Relaxed structures: Pm-3m ScPt3(100) on P4/nmm BiOI(001)

1 cell of ScPt3(100) on 1 of BiOI(001), with [001] along [100]; the film is strained by +0.5% and +0.5% in the plane and −0.4% along its normal. The learned potential PET-MAD placed the film on the substrate, for up to three pairs of terminations. DFT then relaxed up to 6 Å on each side of the interface, with the rest of the substrate held and the rest of the film rigid, and the same atoms of each slab alone.

The strained slab of Pm-3m ScPt3(100) alone (9 Pt and 3 Sc atoms), relaxed in r2SCAN+rVV10:
12
Lattice="3.9947 0 0 0 3.9947 0 0 0 23.04" pbc="T T F"
Pt 0.562 1.494 6.721
Sc 2.559 3.492 6.689
Pt 2.559 1.494 8.625
Pt 0.562 3.492 8.625
Pt 0.562 1.494 10.586
Sc 2.559 3.492 10.606
Pt 2.559 1.494 12.557
Pt 0.561 3.491 12.556
Pt 0.561 1.494 14.51
Sc 2.562 3.493 14.573
Pt 2.559 1.494 16.412
Pt 0.561 3.491 16.412

The interface (4 Bi, 4 I, 4 O, 9 Pt and 3 Sc atoms), relaxed in r2SCAN+rVV10:
24
Lattice="3.9947 0 0 0 3.9947 0 0 0 40.96" pbc="T T F"
I 1.996 0.003 6.62
Bi 3.992 1.995 8.478
O 0 0 9.696
O 1.997 1.996 9.695
Bi 1.997 0 10.915
I 0 1.997 12.758
I 1.997 0 15.86
Bi 0 1.997 17.703
O 1.997 1.996 18.929
O 3.992 3.994 18.929
Bi 1.989 3.989 20.141
I 3.985 1.988 22.035
Pt 1.106 1.09 24.509
Pt 3.086 3.104 24.509
Pt 3.017 1.021 26.434
Sc 1.043 3.042 26.369
Pt 1.024 1.03 28.369
Pt 3.026 3.023 28.369
Pt 3.026 1.03 30.328
Sc 1.025 3.025 30.328
Pt 1.029 1.028 32.315
Pt 3.025 3.027 32.315
Pt 3.025 1.027 34.246
Sc 1.027 3.026 34.316

The strained slab of Pm-3m ScPt3(100) alone (9 Pt and 3 Sc atoms), relaxed in r2SCAN+rVV10:
12
Lattice="3.9947 0 0 0 3.9947 0 0 0 23.04" pbc="T T F"
Pt 1.032 1.032 6.637
Pt 3.029 3.029 6.637
Sc 1.032 3.03 8.447
Pt 3.029 1.032 8.516
Pt 1.032 1.032 10.465
Pt 3.029 3.03 10.465
Pt 3.031 1.034 12.426
Sc 1.03 3.029 12.426
Pt 1.034 1.032 14.413
Pt 3.03 3.031 14.413
Pt 3.03 1.031 16.344
Sc 1.032 3.03 16.414
